Relaxed surfaces of PtPdSi2 (Pmc21)

Miller indices refer to the conventional cell with roughly a = 3.5 Å, b = 6.0 Å, c = 5.6 Å. A slab's termination, or an adsorbate's site, needn't be the most stable one. Unless it was free, the lattice is the bulk crystal's, which may come from another functional.

A (110) slab (6 Pd, 6 Pt and 12 Si atoms), relaxed in RPBE:
24
Lattice="5.6642 0 0 0 7.0904 0 0 0 22.4825" pbc="T T F"
Si 3.808 3.38 7.303
Si 4.651 6.982 7.263
Pd 5.644 4.864 8.141
Pt 2.833 1.244 8.173
Pt 5.597 2.002 8.35
Pd 2.88 5.482 8.394
Si 1.795 3.382 9.019
Si 1.003 6.957 9.03
Si 3.916 1.773 10.274
Si 4.639 5.336 10.287
Pd 5.661 3.283 11.202
Pt 2.889 6.771 11.187
Pt 0.057 0.319 11.296
Pd 2.829 3.808 11.281
Si 1.807 1.755 12.196
Si 1.084 5.317 12.209
Si 3.835 0.134 13.453
Si 4.627 3.709 13.463
Pd 0.048 1.608 14.089
Pt 2.765 5.089 14.132
Pd 2.812 2.226 14.341
Pt 0.001 5.846 14.309
Si 1.818 0.108 15.22
Si 0.976 3.711 15.18

A (110) slab with H added as an adsorbate (1 H, 6 Pd, 6 Pt and 12 Si atoms), relaxed in RPBE with the first 14 atoms held:
25
Lattice="5.6642 0 0 0 7.0904 0 0 0 22.4825" pbc="T T F"
Si 4.651 6.982 6.013
Si 3.808 3.38 6.053
Pt 2.833 1.244 6.923
Pd 5.644 4.864 6.891
Pt 5.597 2.002 7.1
Pd 2.88 5.482 7.144
Si 1.795 3.382 7.769
Si 1.003 6.957 7.78
Si 3.916 1.773 9.024
Si 4.639 5.336 9.037
Pt 2.889 6.771 9.937
Pt 0.057 0.319 10.046
Pd 5.661 3.283 9.952
Pd 2.829 3.808 10.031
Si 1.808 1.758 10.93
Si 1.088 5.319 10.943
Si 3.798 0.13 12.204
Si 4.625 3.711 12.256
Pd 0.03 1.602 12.8
Pt 2.75 5.093 12.931
Pt 5.654 5.855 13.025
Pd 2.801 2.224 13.084
Si 1.792 0.125 13.937
Si 0.968 3.689 13.913
H 0.671 3.701 15.384

A (110) slab with CO added as an adsorbate (1 C, 1 O, 6 Pd, 6 Pt and 12 Si atoms), relaxed in RPBE with the first 14 atoms held:
26
Lattice="5.6642 0 0 0 7.0904 0 0 0 22.4825" pbc="T T F"
Si 4.651 6.982 6.013
Si 3.808 3.38 6.053
Pt 2.833 1.244 6.923
Pd 5.644 4.864 6.891
Pt 5.597 2.002 7.1
Pd 2.88 5.482 7.144
Si 1.795 3.382 7.769
Si 1.003 6.957 7.78
Si 3.916 1.773 9.024
Si 4.639 5.336 9.037
Pt 2.889 6.771 9.937
Pt 0.057 0.319 10.046
Pd 5.661 3.283 9.952
Pd 2.829 3.808 10.031
Si 1.821 1.75 10.928
Si 1.082 5.328 10.95
Si 3.79 0.096 12.223
Si 4.588 3.68 12.197
Pd 0.018 1.573 12.806
Pt 2.756 5.072 12.928
Pd 2.809 2.18 13.102
Pt 5.643 5.816 13.061
Si 0.975 3.646 13.801
Si 1.776 0.082 13.988
C 0.601 3.689 15.612
O 0.352 3.652 16.745

A (110) slab with CO added as an adsorbate (1 C, 1 O, 6 Pd, 6 Pt and 12 Si atoms), relaxed in RPBE with the first 14 atoms held:
26
Lattice="5.6642 0 0 0 7.0904 0 0 0 22.4825" pbc="T T F"
Si 4.651 6.982 6.013
Si 3.808 3.38 6.053
Pt 2.833 1.244 6.923
Pd 5.644 4.864 6.891
Pt 5.597 2.002 7.1
Pd 2.88 5.482 7.144
Si 1.795 3.382 7.769
Si 1.003 6.957 7.78
Si 3.916 1.773 9.024
Si 4.639 5.336 9.037
Pt 2.889 6.771 9.937
Pt 0.057 0.319 10.046
Pd 5.661 3.283 9.952
Pd 2.829 3.808 10.031
Si 1.054 5.303 10.85
Si 1.792 1.771 11.012
Si 3.809 0.264 12.245
Si 4.675 3.702 12.249
Pt 2.803 5.15 12.624
Pt 5.631 5.887 12.884
Pd 0.056 1.673 12.954
Pd 2.786 2.264 13.201
Si 1.768 6.999 14.042
Si 1.201 4.095 14.104
C 1.65 5.591 15.58
O 1.737 5.593 16.76
